Relaxed structures: amorphous SiO2/HfO2 with an oxide layer of 75% Cs and 25% Pa

Each slab has the added oxide between SiO2 below and HfO2 above. Learned potentials melted, quenched and relaxed it. DFT then relaxed only its middle, for up to 12 steps.

A slab (Cs6Hf24O104Pa2Si24), relaxed in r2SCAN:
160
Lattice="10.5 0 0 0 10.5 0 0 0 30" pbc="T T F"
O 9.567 7.525 5.024
O 6.724 8.22 5.003
O 1.742 6.793 5.48
O 4.538 7.1 5.524
Si 8.147 7.855 5.792
Si 5.357 8.448 5.941
Si 0.199 6.823 6.003
O 7.968 3.675 6.173
O 10.166 5.298 6.252
Si 3.17 6.574 6.252
O 4.016 9.436 6.283
O 6.979 1.038 6.465
O 5.403 3.307 6.453
O 3.407 5.007 6.504
O 7.877 6.436 6.637
O 8.493 9.266 6.574
Si 6.842 2.643 6.801
Si 8.683 5.002 6.858
O 6.141 8.973 7.298
Si 7.304 10.127 7.286
Si 4.506 4.257 7.419
O 0.11 7.643 7.404
O 3.148 7.397 7.657
Si 3.329 9.028 7.732
O 1.824 9.548 7.981
O 5.345 5.358 8.333
O 6.963 2.756 8.411
O 3.683 3.305 8.431
O 8.854 4.557 8.432
Si 0.592 8.653 8.568
O 7.638 0.006 8.812
O 4.172 9.455 9.047
O 9.391 1.949 9.058
O 10.077 9.801 9.052
Si 8.344 3.233 9.192
Si 8.982 0.411 9.572
O 1.122 7.799 9.842
Si 5.58 5.644 9.914
Si 3.553 3.44 10.062
O 4.761 7.058 10.139
Si 4.65 8.643 10.371
O 6.994 5.831 10.511
O 2.237 4.204 10.63
O 4.793 4.342 10.631
O 3.538 1.919 10.743
O 8.293 3.617 10.738
O 8.42 0.148 11.088
Cs 8.819 7.512 11.142
O 5.951 9.328 11.059
Si 1.877 7.903 11.273
O 3.309 8.656 11.324
O 0.049 4.814 11.845
O 2.056 6.458 11.891
Si 9.168 3.992 12.031
Si 1.698 4.864 12.032
Si 7.02 10.267 11.957
O 6.187 1.148 12.199
Si 2.932 1.574 12.202
O 0.873 8.776 12.207
O 1.484 2.266 12.294
O 9.46 2.54 12.619
O 2.629 0.085 12.771
O 8.371 4.839 13.189
Cs 4.899 6.123 13.168
O 3.994 2.141 13.333
O 7.387 9.527 13.291
Si 1.259 9.868 13.339
Si 0.269 2.08 13.399
O 6.198 3.521 13.428
O 2.38 4.49 13.443
O 0.101 0.47 13.548
Si 5.644 2.003 13.46
Si 7.476 4.039 14.319
O 0.671 2.914 14.684
O 1.4 9.153 14.758
O 5.947 1.287 14.86
O 8.235 2.748 14.911
Cs 4.461 9.414 14.97
Cs 8.481 7.539 15.133
Hf 2.672 3.027 15.258
O 7.067 5.063 15.484
O 2.391 1.154 15.769
O 4.514 3.952 15.884
Cs 1.951 6.564 15.98
Pa 7.754 1.003 16.094
O 9.781 0.841 16.397
Hf 1.089 10.26 16.504
O 6.65 9.797 16.827
O 2.107 3.689 16.986
Cs 9.78 3.973 17.232
O 10.195 8.821 17.205
O 2.604 9.125 17.25
O 7.02 2.58 17.344
Pa 5.899 4.364 17.39
O 7.492 5.476 18.435
O 4.237 5.711 18.421
O 1.221 5.562 18.608
O 1 0.106 18.718
O 4.54 0.414 18.737
O 8.079 0.428 18.673
O 4.548 3.172 18.658
Hf 2.763 4.237 18.777
Hf 6.3 9.739 18.823
Hf 9.558 9.419 18.947
Hf 3.034 9.504 19.116
O 7.688 8.325 19.246
O 4.849 8.39 19.285
O 9.807 2.562 19.919
O 2.491 2.663 20.033
O 9.978 7.793 19.962
Hf 8.048 6.465 20.082
O 2.508 7.844 20.116
Hf 4.621 1.799 20.199
Hf 4.362 6.67 20.213
Hf 0.902 1.434 20.294
Hf 8.042 1.681 20.314
Hf 0.931 6.5 20.27
O 6.408 2.752 20.35
O 9.731 0.101 20.749
O 6.287 0.211 20.681
O 2.81 5.337 20.714
O 9.678 5.399 20.735
O 6.184 5.887 20.72
O 2.742 0.213 20.756
O 0.979 1.37 22.376
O 4.491 1.371 22.373
O 7.984 1.377 22.373
O 0.988 6.619 22.368
O 4.483 6.622 22.371
O 7.983 6.624 22.368
O 0.985 4.09 22.564
O 4.484 4.092 22.561
O 7.984 4.097 22.568
O 0.982 9.342 22.565
O 4.483 9.344 22.57
O 7.983 9.347 22.564
Hf 2.734 5.208 22.851
Hf 6.233 5.211 22.851
Hf 9.735 5.209 22.851
Hf 2.733 10.456 22.856
Hf 6.233 10.462 22.858
Hf 9.733 10.462 22.857
Hf 0.983 2.623 23.959
Hf 4.485 2.625 23.955
Hf 7.984 2.624 23.96
Hf 0.982 7.87 23.954
Hf 4.482 7.871 23.957
Hf 7.982 7.874 23.953
O 2.736 1.328 24.326
O 6.238 1.33 24.333
O 9.731 1.329 24.334
O 2.734 6.575 24.326
O 6.232 6.579 24.325
O 9.736 6.578 24.322
O 2.734 3.77 24.381
O 6.231 3.773 24.38
O 9.735 3.772 24.383
O 2.73 9.018 24.384
O 6.234 9.02 24.383
O 9.731 9.019 24.381

A slab (Cs6Hf24O104Pa2Si24), relaxed in r2SCAN:
160
Lattice="10.5 0 0 0 10.5 0 0 0 30" pbc="T T F"
O 8.241 4.316 5.036
O 5.349 4.508 5.168
O 0.232 5.026 5.155
O 10.277 2.437 5.557
O 2.716 5.594 5.569
O 0.695 7.567 5.625
Si 9.689 3.949 5.741
O 0.072 10.287 5.804
Si 6.854 4.629 5.851
O 8.18 1.117 5.998
Si 1.188 6.043 5.973
O 2.595 9.152 5.984
Si 3.985 4.705 6.094
O 5.634 1.477 6.217
O 3.477 3.138 6.332
Si 0.996 9.025 6.292
Si 9.772 1.103 6.356
O 6.851 6.189 6.36
O 5.046 8.304 6.797
Si 7.044 1.832 6.912
Si 4.295 1.884 7.03
O 6.988 3.467 7.002
Si 3.743 9.258 7.134
O 3.729 0.395 7.347
O 4.532 5.652 7.344
Si 5.669 6.847 7.3
O 9.613 4.097 7.369
O 0.929 5.877 7.584
O 0.747 9.041 7.903
O 9.845 1.242 8.007
O 7.288 1.22 8.409
O 4.702 2.615 8.414
Si 10.188 5.199 8.407
O 3.22 8.6 8.527
O 8.946 6.193 8.691
O 6.398 7.083 8.725
O 2.804 4.525 8.975
Si 1.724 8.504 9.133
Si 8.731 1.302 9.185
Si 4.045 3.618 9.528
Si 7.66 6.528 9.639
O 1.691 7.004 9.743
O 0.36 4.747 9.789
Si 1.843 5.403 9.968
O 8.85 2.642 10.095
O 8.87 0.077 10.243
O 5.092 4.626 10.161
O 1.635 9.539 10.354
O 7.257 5.335 10.598
O 8.18 7.71 10.64
O 3.392 2.787 10.811
Cs 4.602 10.43 11.196
O 2.342 5.156 11.483
Si 8.283 2.891 11.612
O 6.672 3.046 11.606
Si 6.031 4.587 11.579
O 0.102 8.057 11.84
Si 9.145 0.158 11.856
Si 1.181 9.321 11.926
Si 9 7.887 12.015
Si 3.174 3.857 12.065
O 0.213 0.122 12.216
O 8.492 1.495 12.448
O 9.008 4.118 12.364
O 4.614 4.353 12.552
O 8.46 9.348 12.572
O 2.351 9.13 12.937
O 6.715 5.291 12.979
O 8.865 6.728 13.128
O 2.296 3.272 13.245
Si 8.28 5.196 13.377
Cs 1.665 6.496 14.239
O 0.24 2.332 14.607
Si 1.755 2.831 14.728
O 8.555 4.795 14.891
Cs 5.86 2.848 15.072
Cs 9.807 10.348 15.431
O 2.887 1.967 15.462
O 1.652 4.072 15.82
O 8.352 2.082 16.287
Pa 9.754 3.399 16.431
Cs 7.993 7.151 16.541
Cs 3 9.865 16.505
O 4.285 4.645 17.214
Hf 2.964 3.144 17.335
O 10.044 5.249 17.326
O 0.569 1.814 17.412
O 4.387 1.69 17.504
O 1.574 3.852 18.81
O 6.481 3.296 18.958
O 6.475 6.955 18.982
O 9.359 3.26 19.081
Pa 5.201 5.066 19.134
O 1.191 6.947 19.128
O 1.212 10.136 19.09
O 6.414 10.222 19.085
O 9.198 10.229 19.12
O 3.939 6.964 19.164
O 9.183 6.968 19.207
O 3.93 10.153 19.218
Hf 5.164 1.449 19.348
Hf 10.461 1.379 19.258
O 3.91 3.235 19.335
Hf 0 5.208 19.333
Hf 5.253 8.577 19.641
Hf 0.018 8.563 19.673
O 1.44 1.668 20.616
Hf 7.878 3.284 20.566
Hf 2.475 3.448 20.719
Hf 2.555 6.84 20.694
Hf 7.819 6.815 20.677
Hf 2.57 10.338 20.685
Hf 7.808 10.355 20.656
O 6.71 1.59 20.808
O 6.685 5.072 20.764
O 1.356 5.138 20.972
O 9.182 5.075 21.033
O 6.685 8.557 21.025
O 3.953 1.462 21.111
O 9.205 1.539 21.068
O 3.914 5.121 21.071
O 1.425 8.579 21.096
O 3.944 8.558 21.19
O 9.186 8.603 21.186
O 2.792 3.327 22.797
O 8.041 3.321 22.798
O 2.791 6.822 22.797
O 8.04 6.824 22.797
O 2.79 10.321 22.796
O 8.04 10.323 22.798
O 0.071 3.322 22.993
O 5.319 3.322 22.995
O 0.069 6.818 22.994
O 5.319 6.824 22.992
O 0.067 10.321 22.994
O 5.32 10.323 22.994
Hf 4.208 1.572 23.278
Hf 9.456 1.572 23.28
Hf 4.206 5.073 23.28
Hf 9.456 5.07 23.281
Hf 4.206 8.573 23.279
Hf 9.455 8.569 23.279
Hf 1.544 3.321 24.384
Hf 6.793 3.322 24.384
Hf 1.543 6.819 24.384
Hf 6.792 6.822 24.383
Hf 1.542 10.32 24.381
Hf 6.794 10.322 24.385
O 2.84 1.573 24.749
O 0.398 1.572 24.807
O 5.648 1.572 24.809
O 8.09 1.575 24.755
O 0.396 5.07 24.81
O 2.839 5.075 24.756
O 5.646 5.074 24.807
O 8.087 5.073 24.752
O 0.399 8.57 24.804
O 2.84 8.572 24.754
O 5.649 8.575 24.806
O 8.091 8.572 24.756

A slab (Cs6Hf24O104Pa2Si24), relaxed in r2SCAN:
160
Lattice="10.5 0 0 0 10.5 0 0 0 30" pbc="T T F"
O 6.974 1.133 5.119
O 1.548 0.157 5.343
O 4.211 0.313 5.299
O 9.504 0.503 5.309
O 8.792 3.213 5.309
Si 8.408 1.641 5.707
O 10.424 8.464 5.836
Si 5.689 0.572 5.969
Si 2.854 0.858 6.015
O 9.564 5.928 5.957
Si 0.152 10.073 6.002
O 3.076 2.492 6.09
O 7.142 5.053 6.235
Si 8.686 4.574 6.254
O 6.045 9.573 6.464
Si 9.586 7.378 6.734
O 8.088 7.968 6.833
O 4.683 4.481 6.852
O 5.433 1.809 7.006
Si 4.251 2.934 7.152
O 8.391 1.663 7.342
Si 5.97 5.375 7.299
O 5.741 6.997 7.378
Si 6.633 8.383 7.376
O 2.651 0.529 7.625
O 0.215 10.229 7.638
O 0.504 2.255 7.68
O 9.149 4.119 7.748
Si 9.465 2.589 8.144
Si 1.196 0.878 8.259
O 10.138 7.206 8.267
O 3.826 2.789 8.691
O 6.43 4.784 8.735
O 6.766 9.087 8.818
O 1.238 0.53 9.806
O 9.702 2.86 9.774
Si 0.044 7.05 9.816
O 1.309 8.12 9.994
O 0.223 5.476 10.133
Si 3.342 3.186 10.152
O 1.771 3.436 10.208
Si 5.827 4.545 10.221
O 4.19 4.56 10.42
Si 6.56 9.379 10.417
O 5.449 0.057 10.569
Si 0.246 3.884 10.596
Si 1.418 9.629 10.621
O 6.234 3.069 10.772
O 9.456 7.623 10.888
O 3.648 1.902 11.139
O 6.521 5.695 11.092
O 7.996 9.741 11.138
O 5.896 8.154 11.247
O 2.925 9.774 11.193
Si 4.118 0.369 11.44
O 0.205 9.766 11.69
Si 9.283 8.97 11.787
O 0.113 3.753 12.19
Si 6.336 6.887 12.15
Si 6.461 3.085 12.399
O 7.942 3.69 12.522
O 7.714 7.098 12.915
O 4.315 0.169 13.045
O 6.36 1.658 13.08
O 5.307 3.991 13.085
O 5.285 6.544 13.315
O 9.252 8.84 13.452
Cs 2.694 2.95 13.807
Si 5.606 0.547 14.022
Pa 9.333 3.925 14.027
Cs 3 8.098 14.05
O 6.707 9.888 14.109
O 9.762 6.197 14.242
Si 8.678 7.372 14.184
Si 5.498 5.167 14.271
O 8.986 1.759 14.604
O 6.991 4.916 14.867
Hf 8.484 10.421 14.976
O 4.211 5.16 15.199
O 0.299 3.799 15.28
O 5.034 1.012 15.456
O 8.161 7.848 15.629
O 9.954 9.737 16.187
O 4.557 8.838 16.517
O 7.473 10.411 16.722
Cs 1.149 1.359 16.908
Cs 1.998 5.947 16.9
Cs 5.374 3.503 17.152
Cs 8.715 4.888 17.26
Hf 8.76 8.777 17.475
Pa 5.353 10.248 17.501
O 9.885 7.281 18.292
O 3.909 1.26 18.489
O 6.868 8.554 18.605
O 6.864 6.013 19.007
O 4.242 9.14 19.116
O 9.118 9.92 19.11
O 3.556 3.862 19.445
O 3.431 6.748 19.407
O 7.076 3.388 19.459
Hf 5.366 7.251 19.455
O 6.461 0.42 19.584
O 0.054 2.036 19.638
O 0.958 9.072 19.607
O 1.157 5.362 19.977
Hf 3.49 2.036 20.234
Hf 0.001 7.121 20.155
Hf 10.435 0.219 20.441
Hf 2.784 9.084 20.405
O 9.21 5.459 20.479
Hf 7.479 9.339 20.497
Hf 7.219 4.965 20.617
Hf 7.141 1.863 20.693
Hf 0.054 3.792 20.693
Hf 3.208 5.255 20.737
O 2.18 0.467 20.755
O 5.244 5.637 20.938
O 8.939 8.062 21.146
O 5.727 8.271 21.111
O 5.245 2.355 21.226
O 8.586 0.451 21.273
O 1.922 3.144 21.252
O 8.726 3.08 21.303
O 1.842 7.524 21.294
O 0.08 4.19 22.824
O 3.572 4.19 22.821
O 7.084 4.188 22.824
O 0.079 9.438 22.817
O 3.576 9.438 22.816
O 7.084 9.438 22.818
O 0.077 1.662 23.018
O 3.575 1.661 23.016
O 7.08 1.66 23.013
O 0.076 6.909 23.017
O 3.578 6.91 23.016
O 7.077 6.908 23.012
Hf 1.826 2.777 23.307
Hf 5.327 2.774 23.3
Hf 8.829 2.779 23.305
Hf 1.826 8.024 23.298
Hf 5.328 8.025 23.301
Hf 8.827 8.026 23.299
Hf 0.077 0.186 24.404
Hf 3.576 0.185 24.403
Hf 7.079 0.189 24.403
Hf 0.076 5.439 24.41
Hf 3.576 5.438 24.408
Hf 7.077 5.441 24.407
O 1.826 1.332 24.834
O 5.328 1.334 24.826
O 8.826 1.336 24.832
O 1.829 4.142 24.784
O 5.324 4.143 24.772
O 8.832 4.144 24.782
O 1.825 6.586 24.831
O 5.328 6.586 24.834
O 8.823 6.587 24.831
O 1.829 9.389 24.773
O 5.328 9.393 24.771
O 8.83 9.392 24.774

A slab (Cs6Hf24O104Pa2Si24), relaxed in r2SCAN:
160
Lattice="10.5 0 0 0 10.5 0 0 0 31" pbc="T T F"
O 3.003 5.303 5.459
O 2.218 7.992 5.492
O 0.328 6.162 5.692
O 0.389 10.054 5.729
O 3.007 0.001 6.022
O 3.948 2.685 6.013
Si 1.937 6.441 5.997
O 8.006 0.011 6.15
O 5.602 4.932 6.239
O 9.13 8.247 6.218
Si 4.059 4.326 6.305
Si 1.809 9.397 6.254
O 8.254 5.712 6.457
Si 9.46 9.825 6.513
Si 9.542 6.713 6.57
Si 3.913 1.186 6.731
O 5.473 0.71 6.887
Si 6.841 5.403 7.236
Si 6.946 0.243 7.393
O 2.064 6.485 7.622
O 3.537 4.511 7.786
O 1.465 8.93 7.817
O 9.767 10.467 8.003
O 6.519 6.773 8.06
O 10.076 6.903 8.097
O 3.166 1.264 8.177
O 7.665 1.368 8.345
O 7.048 4.171 8.292
O 6.835 9.361 8.263
Si 1.074 7.456 8.457
Si 9.141 1.09 9.019
Si 6.793 7.977 9.119
O 10.055 2.446 9.255
Si 3.414 4.271 9.345
Si 3.088 0.545 9.602
O 2.048 3.435 9.602
O 3.711 9.554 9.602
O 4.814 3.552 9.669
Si 6.384 3.897 9.781
O 1.427 7.412 10.005
O 8.089 7.805 10.068
Si 0.56 3.277 10.232
O 3.367 5.648 10.17
O 5.616 8.014 10.235
O 9.001 0.374 10.446
O 1.646 0.456 10.365
O 4.039 1.399 10.597
O 10.426 4.714 10.578
O 7.017 2.653 10.651
O 6.506 5.2 10.722
Si 4.404 8.815 10.875
Si 2.469 6.669 11.016
O 3.378 7.843 11.644
O 0.794 2.518 11.661
O 9.904 7.033 11.72
Si 8.438 7.658 11.659
Si 1.336 1.018 11.874
Si 9.006 0.159 12.029
Si 0.054 5.571 11.977
O 4.831 9.9 12.036
Si 4.29 0.944 12.111
O 1.647 5.925 12.182
Si 6.942 2.462 12.273
O 8.416 9.174 12.324
Si 6.413 5.396 12.361
O 7.46 6.688 12.525
O 0.082 0.208 12.556
O 8.064 1.329 12.697
O 2.745 0.946 12.762
O 5.461 1.851 12.76
O 7.119 3.939 12.922
O 5.108 5.701 13.136
O 9.957 4.786 13.204
O 9.294 7.329 14.574
Cs 6.421 8.511 14.775
Cs 1.287 8.608 14.909
Pa 9.091 5.515 15.119
Cs 3.945 5.152 15.788
O 0.417 5.035 16.088
O 7.49 4.659 16.203
O 10.033 9.761 16.908
O 9.049 6.608 17.255
Cs 1.11 1.666 17.547
O 7.29 9.026 17.48
O 5.808 6.546 17.653
Cs 7.414 1.588 17.916
Hf 0.351 5.565 18.026
O 0.98 7.508 17.96
Hf 7.471 5.589 18.071
O 3.986 8.61 18.268
O 9.211 4.191 18.423
Pa 9.303 8.805 18.399
O 1.771 4.275 18.581
Hf 5.901 8.292 18.727
Hf 2.314 8.394 19.303
O 7.704 7.207 19.438
O 9.705 0.195 19.491
O 2.38 10.445 19.464
O 6.671 9.984 19.779
O 2.883 6.393 19.917
O 7.069 4.784 19.961
O 10.441 5.649 20.158
O 0.22 8.307 20.323
Hf 9.049 4.039 20.429
Hf 1.906 4.142 20.552
O 8.376 2.272 20.791
O 2.976 2.499 20.796
O 0.302 3.002 20.883
O 5.548 7.825 20.869
Hf 3.002 0.444 21.252
Hf 9.91 1.034 21.264
O 2.93 8.713 21.285
Hf 6.865 6.322 21.365
Cs 5.699 2.751 21.49
Hf 10.053 7.037 21.637
Hf 6.74 9.523 21.618
Hf 3.524 6.881 21.692
O 8.204 7.882 21.816
O 8.619 5.346 22.044
O 1.252 0.324 22.084
O 1.744 5.603 22.099
O 5.071 5.552 22.082
O 4.971 10.465 22.086
O 8.444 10.496 22.156
O 3.239 1.472 23.782
O 6.736 1.473 23.778
O 10.237 1.474 23.779
O 3.24 6.72 23.765
O 6.743 6.723 23.764
O 10.246 6.72 23.763
O 3.243 4.19 23.965
O 6.741 4.193 23.957
O 10.241 4.192 23.963
O 3.241 9.445 23.969
O 6.74 9.447 23.973
O 10.242 9.446 23.967
Hf 1.493 5.307 24.245
Hf 4.992 5.309 24.244
Hf 8.492 5.311 24.243
Hf 1.491 0.061 24.261
Hf 4.99 0.062 24.265
Hf 8.492 0.062 24.262
Hf 3.242 2.725 25.363
Hf 6.74 2.728 25.358
Hf 10.239 2.726 25.361
Hf 3.241 7.968 25.353
Hf 6.742 7.971 25.355
Hf 10.243 7.969 25.351
O 1.487 1.427 25.736
O 4.992 1.43 25.739
O 8.489 1.432 25.734
O 1.491 6.671 25.721
O 4.995 6.677 25.716
O 8.494 6.678 25.716
O 1.491 3.87 25.779
O 4.992 3.874 25.779
O 8.488 3.876 25.777
O 1.491 9.114 25.783
O 4.988 9.117 25.788
O 8.494 9.118 25.783

A slab (Cs6Hf24O104Pa2Si24), relaxed in r2SCAN:
160
Lattice="10.5 0 0 0 10.5 0 0 0 30" pbc="T T F"
O 0.218 3.483 5.147
O 7.656 1.917 5.221
O 2.867 2.865 5.186
O 5.545 3.432 5.152
O 0.972 0.906 5.284
O 0.403 8.743 5.341
O 8.999 10.304 5.34
O 10.279 6.094 5.458
O 8.203 4.44 5.557
Si 1.363 2.436 5.674
Si 7.058 3.302 5.769
Si 9.795 4.607 5.908
O 2.228 7.192 5.87
Si 0.024 10.211 5.862
Si 4.264 2.882 6.032
Si 7.805 0.562 6.086
Si 0.621 7.326 6.081
O 6.435 10.212 6.081
O 4.045 9.175 6.331
O 4.459 1.349 6.56
Si 3.308 7.849 6.879
Si 5.028 10.358 6.864
O 4.31 6.599 7.169
O 1.403 2.57 7.296
O 6.815 3.069 7.34
O 4.238 3.925 7.289
O 10.083 4.404 7.519
O 0.079 10.281 7.5
O 8.265 0.832 7.631
O 2.075 5.135 7.701
O 0.199 7.421 7.665
Si 3.682 5.298 7.923
Si 1.043 3.939 8.096
O 2.537 8.238 8.268
O 5.268 10.115 8.443
Si 9.358 0.05 8.552
Si 6.678 3.413 8.918
Si 1.116 7.915 9.018
O 8.765 9.11 9.022
O 6.869 5.037 9.246
O 5.228 2.765 9.36
O 4.012 5.614 9.468
O 1.111 3.337 9.573
O 9.824 0.95 9.757
O 7.712 2.698 9.936
O 0.922 9.319 9.961
Si 5.307 9.677 10.006
O 1.114 6.68 10.138
O 4.462 8.293 10.246
Si 8.277 8.764 10.528
Si 4.343 6.703 10.638
Si 7.185 5.776 10.694
O 8.146 7.131 10.679
O 6.787 9.413 10.654
Si 0.126 0.027 10.807
O 4.701 0.474 10.792
Si 4.791 2.12 10.779
Si 1.67 2.866 11.004
O 3.274 2.609 11.143
O 5.762 6.299 11.294
O 1.05 1.304 11.447
O 9.402 9.563 11.493
Si 7.556 2.946 11.574
Si 1.59 5.993 11.606
O 7.727 4.633 11.703
O 3.176 6.417 11.714
O 5.898 2.651 11.843
O 1.415 4.321 11.763
O 8.521 2.19 12.512
O 0.851 6.64 12.868
Cs 2.936 0.19 13.658
Cs 4.723 4.677 14.23
Cs 9.807 3.905 14.342
Cs 7.735 8.904 14.309
Si 1.389 6.521 14.503
O 2.018 5.079 14.703
O 2.439 7.758 14.749
O 0.052 6.746 15.386
O 4.735 9.444 15.392
O 4.537 2.05 15.677
O 7.041 0.275 16.421
Hf 3.468 8.258 16.392
O 9.697 9.358 16.468
Hf 5.062 0.522 16.64
O 4.868 6.961 16.86
O 8.127 7.076 16.968
Cs 7.085 3.353 17.202
Hf 10.169 7.479 17.25
Cs 2.218 3.4 17.304
O 3.144 10.142 17.29
O 1.964 7.446 17.701
Hf 8.349 10.068 17.747
Pa 6.551 6.953 18.318
O 10.212 5.838 18.492
O 8.441 1.346 18.555
O 4.99 1.128 18.667
O 6.833 9.073 18.757
O 9.55 8.674 18.906
O 4.791 5.476 19.143
O 7.452 5.363 19.295
O 4.292 8.591 19.314
Hf 3.166 10.394 19.305
Pa 2.9 6.662 19.584
O 0.117 1.876 19.741
O 2.882 1.798 20.041
O 1.588 9.611 20.032
O 1.545 4.482 20.219
Hf 8.593 1.776 20.447
O 6.825 3.103 20.427
Hf 10.198 5.482 20.409
Hf 5.207 1.858 20.593
O 1.16 7.067 20.575
O 6.386 7.194 20.595
Hf 10.403 8.83 20.685
Hf 5.87 9.154 20.684
O 6.824 0.469 20.78
Hf 5.946 5.049 20.762
Hf 1.315 2.622 20.934
O 9.403 0.04 21.237
O 9.485 3.636 21.186
O 4.427 3.671 21.227
O 9.293 7.11 21.236
O 4.299 10.478 21.159
O 3.92 6.863 21.263
O 0.222 1.859 22.837
O 5.471 1.858 22.835
O 0.223 5.36 22.838
O 5.473 5.36 22.838
O 0.223 8.858 22.837
O 5.473 8.858 22.838
O 2.944 1.857 23.032
O 8.194 1.856 23.031
O 2.944 5.355 23.032
O 8.195 5.356 23.033
O 2.945 8.854 23.033
O 8.194 8.856 23.033
Hf 4.058 0.106 23.32
Hf 9.308 0.106 23.32
Hf 4.058 3.605 23.32
Hf 9.31 3.605 23.321
Hf 4.059 7.106 23.322
Hf 9.309 7.107 23.321
Hf 1.472 1.855 24.421
Hf 6.721 1.854 24.421
Hf 1.472 5.354 24.423
Hf 6.723 5.354 24.422
Hf 1.473 8.853 24.422
Hf 6.722 8.854 24.421
O 0.177 0.108 24.794
O 2.618 0.104 24.843
O 5.426 0.109 24.794
O 7.868 0.104 24.843
O 0.176 3.608 24.795
O 2.618 3.604 24.846
O 5.427 3.608 24.793
O 7.868 3.604 24.845
O 0.176 7.11 24.797
O 2.617 7.102 24.845
O 5.426 7.108 24.796
O 7.867 7.104 24.845

A slab (Cs6Hf24O104Pa2Si24), relaxed in r2SCAN:
160
Lattice="10.5 0 0 0 10.5 0 0 0 30" pbc="T T F"
O 1.528 5.65 5.12
O 10.086 7.745 5.22
O 2.357 2.89 5.322
O 7.409 8.107 5.308
O 4.692 8.739 5.261
O 2.846 0.21 5.369
O 0.362 1.265 5.395
O 3.949 4.829 5.745
O 2.122 8.178 5.74
Si 0.961 7.053 5.802
O 8.904 10.155 5.789
Si 1.901 1.433 5.883
Si 2.369 4.428 5.875
Si 8.849 8.543 5.941
O 8.444 2.309 6.021
O 6.804 4.389 6.034
Si 3.306 9.261 5.968
Si 5.981 8.136 6.071
Si 9.491 1.085 6.241
Si 5.364 5.053 6.515
O 5.612 6.641 6.555
Si 8.04 3.655 6.844
O 9.398 4.539 7.096
O 1.598 4.3 7.331
O 0.579 6.617 7.319
O 6.166 9.104 7.379
O 1.927 1.31 7.516
O 8.875 8.168 7.515
O 3.611 9.394 7.567
O 9.86 1.13 7.828
Si 0.256 5.11 7.834
O 5.057 4.369 7.946
O 7.438 3.297 8.321
Si 4.966 9.235 8.458
Si 0.757 1.27 8.633
Si 6.105 3.837 9.043
Si 8.864 8.193 9.123
O 0.103 5.185 9.423
O 4.836 7.896 9.39
O 5.117 10.471 9.503
O 0.802 2.604 9.562
O 10.398 8.157 9.634
O 0.959 0.101 9.72
O 8.105 9.484 9.716
O 8.085 6.945 9.786
O 5.39 2.722 9.938
O 6.503 5.032 9.999
O 2.427 7.893 10.389
Si 3.994 7.811 10.789
O 2.982 3.251 10.946
Si 7.521 5.897 10.871
Si 0.904 7.99 10.878
Si 1.447 2.823 11.037
Si 10.37 5.241 11.015
Si 5.2 0.004 11.139
Si 0.436 0.219 11.275
O 9.357 0.561 11.311
Si 4.511 2.867 11.29
Si 8.177 9.905 11.298
O 8.816 5.041 11.38
O 6.744 0.109 11.621
O 4.192 6.44 11.592
O 0.476 6.611 11.632
O 4.449 9.146 11.648
O 4.518 1.322 11.833
O 0.635 4.02 11.756
O 1.255 1.468 11.924
O 0.805 9.271 11.897
O 6.689 6.238 12.2
O 5.118 4.004 12.256
O 8.532 8.728 12.3
Si 5.201 5.659 12.665
Cs 7.737 2.457 13.414
O 4.828 5.851 14.154
O 9.325 0.4 14.268
Cs 1.974 5.726 14.298
Hf 9.104 9.032 14.308
O 0.316 8.297 15.005
Cs 1.487 0.766 15.326
O 7.637 8.432 15.42
Cs 4.216 8.406 16.199
Cs 9.811 3.605 16.495
O 1.833 6.457 16.94
Hf 0.571 7.979 17.027
Cs 5.638 5.156 17.198
O 9.311 6.886 17.204
O 9.456 9.75 17.287
Hf 7.858 8.553 17.429
O 1.708 9.604 17.534
O 6.276 9.762 17.508
O 3.311 4.104 18.462
O 8.04 4.334 18.537
O 0.37 1.852 18.669
O 3.977 1.44 18.831
O 7.467 1.565 18.764
O 0.346 4.606 18.799
O 7.396 7.06 18.836
Hf 2.199 5.717 18.943
O 3.836 6.842 18.885
O 3.993 9.517 18.942
Hf 9.31 0.523 18.965
O 0.517 7.208 19.014
Hf 9.227 5.865 19.115
Hf 2.274 0.117 19.227
Hf 5.691 0.195 19.184
O 8.005 9.541 19.508
O 0.237 9.971 19.854
O 5.671 4.163 20.119
Pa 3.848 3.088 20.269
Pa 7.485 3.142 20.307
Hf 0.424 3.119 20.364
Hf 4.026 8.056 20.441
Hf 7.248 8.019 20.606
O 2.088 4.27 20.678
Hf 0.665 8.243 20.684
O 5.713 9.357 20.688
O 2.103 1.659 20.806
O 9.237 1.684 20.828
O 9.259 4.347 20.775
O 2.39 9.346 20.791
O 5.733 1.649 20.877
O 9.198 7.104 20.91
O 2.206 6.843 20.956
O 5.664 6.844 21.066
O 0.442 2.769 22.648
O 3.943 2.768 22.649
O 7.445 2.771 22.649
O 0.445 8.018 22.647
O 3.944 8.018 22.644
O 7.444 8.02 22.647
O 0.45 0.243 22.845
O 3.946 0.241 22.845
O 7.446 0.243 22.843
O 0.448 5.492 22.843
O 3.946 5.491 22.844
O 7.446 5.493 22.842
Hf 2.199 1.357 23.134
Hf 5.696 1.357 23.134
Hf 9.198 1.357 23.132
Hf 2.197 6.606 23.131
Hf 5.696 6.607 23.13
Hf 9.197 6.607 23.129
Hf 0.446 4.02 24.232
Hf 3.946 4.021 24.234
Hf 7.447 4.021 24.232
Hf 0.447 9.27 24.231
Hf 3.946 9.269 24.231
Hf 7.445 9.271 24.231
O 2.194 2.729 24.604
O 5.696 2.728 24.604
O 9.197 2.724 24.604
O 2.198 7.978 24.601
O 5.694 7.977 24.601
O 9.195 7.975 24.602
O 2.197 5.17 24.661
O 5.697 5.169 24.658
O 9.197 5.166 24.655
O 2.197 10.418 24.663
O 5.696 10.418 24.66
O 9.197 10.415 24.655
